Relaxed structures: P-4m2 InGaAs2(001) [zincblende (100)] on I41/a BaWO4(001)

2 cells of InGaAs2(001) on 1 of BaWO4(001), with [110] along [100]; the film is strained by −3.9% and −3.9% in the plane and +3.9% along its normal. The learned potential PET-MAD placed the film on the substrate, for up to three pairs of terminations. DFT then relaxed up to 6 Å on each side of the interface, with the rest of the substrate held and the rest of the film rigid, and the same atoms of each slab alone.

The interface (16 As, 6 Ba, 8 Ga, 8 In, 24 O and 6 W atoms), relaxed in r2SCAN+rVV10:
68
Lattice="5.609 0 0 0 5.609 0 0 0 56" pbc="T T F"
O 4.385 2.014 7.232
O 1.208 3.602 7.232
W 5.605 2.802 8.237
Ba 2.805 5.607 8.152
O 0.81 1.493 9.171
O 4.795 4.106 9.182
O 3.533 1.507 10.308
O 2.076 4.098 10.306
Ba 0.001 0 11.294
W 2.805 2.803 11.296
O 1.509 2.088 12.293
O 4.1 3.521 12.293
O 4.1 0.717 13.433
O 1.509 4.892 13.433
W 2.804 0 14.433
Ba 0 2.804 14.433
O 2.088 1.295 15.433
O 3.521 4.314 15.433
O 4.892 1.295 16.573
O 0.717 4.314 16.573
W 0 0 17.573
Ba 2.804 2.804 17.573
O 1.295 0.717 18.573
O 4.314 4.892 18.573
O 4.314 2.088 19.713
O 1.295 3.521 19.713
Ba 2.805 0 20.736
W 0 2.804 20.707
O 0.689 1.499 21.703
O 4.921 4.11 21.703
O 3.447 1.511 22.942
O 2.165 4.098 22.944
Ba 0.001 5.608 23.896
W 2.806 2.804 23.972
O 1.344 2.101 24.781
O 4.27 3.504 24.781
Ga 0.003 2.803 26.242
As 4.039 1.119 26.785
As 1.576 4.486 26.784
In 2.807 2.803 28.407
In 0.003 5.607 28.555
As 1.426 1.439 30.142
As 4.192 4.163 30.142
Ga 0.004 2.801 31.549
Ga 2.809 5.605 31.549
As 4.209 1.402 32.963
As 1.404 4.206 32.963
In 2.808 2.804 34.629
In 0.003 5.608 34.629
As 1.407 1.401 36.293
As 4.211 4.206 36.293
Ga 0.004 2.801 37.708
Ga 2.809 5.605 37.708
As 4.209 1.402 39.122
As 1.404 4.206 39.122
In 2.808 2.804 40.788
In 0.003 5.608 40.788
As 1.407 1.401 42.452
As 4.211 4.206 42.452
Ga 0.004 2.801 43.867
Ga 2.809 5.605 43.867
As 4.206 1.399 45.27
As 1.407 4.209 45.27
In 2.807 2.803 46.956
In 0.002 5.607 46.957
As 1.187 1.619 48.703
As 4.424 3.99 48.705
Ga 2.803 5.607 48.765

The strained slab of P-4m2 InGaAs2(001) [zincblende (100)] alone (16 As, 8 Ga and 8 In atoms), relaxed in r2SCAN+rVV10:
32
Lattice="5.609 0 0 0 5.609 0 0 0 35.84" pbc="T T F"
As 3.998 1.187 6.932
Ga 0.003 2.8 6.852
As 1.616 4.414 6.932
In 2.807 2.8 8.686
In 0.002 5.605 8.687
As 1.405 1.398 10.356
As 4.214 4.198 10.356
Ga 0.005 2.797 11.764
Ga 2.809 5.602 11.764
As 4.209 1.399 13.178
As 1.405 4.203 13.178
In 2.808 2.8 14.844
In 0.004 5.605 14.844
As 1.407 1.398 16.508
As 4.212 4.203 16.508
Ga 0.005 2.797 17.923
Ga 2.809 5.602 17.923
As 4.209 1.399 19.337
As 1.405 4.203 19.337
In 2.808 2.8 21.003
In 0.004 5.605 21.003
As 1.407 1.398 22.667
As 4.212 4.203 22.667
Ga 0.005 2.797 24.082
Ga 2.809 5.602 24.082
As 4.207 1.396 25.485
As 1.407 4.206 25.485
In 2.808 2.8 27.171
In 0.002 5.604 27.172
As 1.187 1.616 28.918
As 4.425 3.987 28.92
Ga 2.803 5.603 28.98

The interface (16 As, 6 Ba, 8 Ga, 8 In, 24 O and 6 W atoms), relaxed in r2SCAN+rVV10:
68
Lattice="5.609 0 0 0 5.609 0 0 0 56" pbc="T T F"
O 4.385 2.014 7.162
O 1.208 3.602 7.162
Ba 2.805 5.607 8.082
W 5.605 2.802 8.167
O 0.81 1.493 9.101
O 4.795 4.106 9.112
O 3.533 1.507 10.238
O 2.076 4.098 10.236
Ba 0.001 0 11.224
W 2.805 2.803 11.226
O 1.509 2.088 12.223
O 4.1 3.521 12.223
O 4.1 0.717 13.364
O 1.509 4.892 13.364
W 2.804 0 14.363
Ba 0 2.804 14.363
O 2.088 1.295 15.363
O 3.521 4.314 15.363
O 4.892 1.295 16.504
O 0.717 4.314 16.504
W 0 0 17.503
Ba 2.804 2.804 17.503
O 1.295 0.717 18.503
O 4.314 4.892 18.503
O 4.314 2.088 19.644
O 1.295 3.521 19.644
Ba 2.805 0 20.629
W 0 2.805 20.642
O 0.711 1.512 21.646
O 4.899 4.098 21.646
O 3.527 1.501 22.762
O 2.085 4.111 22.765
W 2.807 2.805 23.738
Ba 0.002 0.001 23.839
O 1.471 2.088 24.685
O 4.146 3.52 24.684
In 0.004 2.805 26.441
As 3.957 1.025 26.976
As 1.662 4.585 26.975
Ga 2.809 2.805 28.38
Ga 0.005 0.001 28.515
As 1.415 1.443 29.874
As 4.204 4.167 29.874
In 2.81 0.001 31.53
In 0.005 2.805 31.53
As 4.213 1.403 33.194
As 1.409 4.207 33.194
Ga 2.811 2.802 34.609
Ga 0.006 5.607 34.609
As 1.406 1.403 36.023
As 4.211 4.208 36.023
In 2.81 0.001 37.689
In 0.005 2.805 37.689
As 4.213 1.403 39.353
As 1.409 4.207 39.353
Ga 2.811 2.802 40.769
Ga 0.006 5.607 40.769
As 1.406 1.403 42.183
As 4.211 4.208 42.183
In 2.81 0.001 43.848
In 0.005 2.805 43.848
As 4.201 1.39 45.503
As 1.42 4.219 45.505
Ga 2.807 2.798 46.949
Ga 0.004 5.608 46.951
As 1.077 1.73 48.44
As 4.535 3.882 48.438
In 2.799 5.603 48.789

The strained slab of P-4m2 InGaAs2(001) [zincblende (100)] alone (16 As, 8 Ga and 8 In atoms), relaxed in r2SCAN+rVV10:
32
Lattice="5.609 0 0 0 5.609 0 0 0 35.84" pbc="T T F"
In 0.006 2.811 6.795
As 3.893 1.089 7.179
As 1.727 4.533 7.178
Ga 0.004 0.006 8.673
Ga 2.809 2.81 8.673
As 1.397 1.417 10.106
As 4.222 4.202 10.106
In 2.808 0.004 11.763
In 0.004 2.808 11.763
As 4.212 1.406 13.427
As 1.407 4.21 13.427
Ga 0.005 0.001 14.843
Ga 2.809 2.805 14.843
As 1.405 1.406 16.257
As 4.209 4.211 16.257
In 2.808 0.004 17.923
In 0.004 2.808 17.923
As 4.212 1.406 19.587
As 1.407 4.21 19.587
Ga 0.005 0.001 21.002
Ga 2.809 2.805 21.002
As 1.405 1.406 22.416
As 4.209 4.211 22.416
In 2.808 0.004 24.082
In 0.004 2.808 24.082
As 4.2 1.393 25.737
As 1.419 4.222 25.738
Ga 0.003 0.002 27.184
Ga 2.805 2.801 27.182
As 1.076 1.733 28.674
As 4.533 3.885 28.671
In 2.797 5.606 29.023
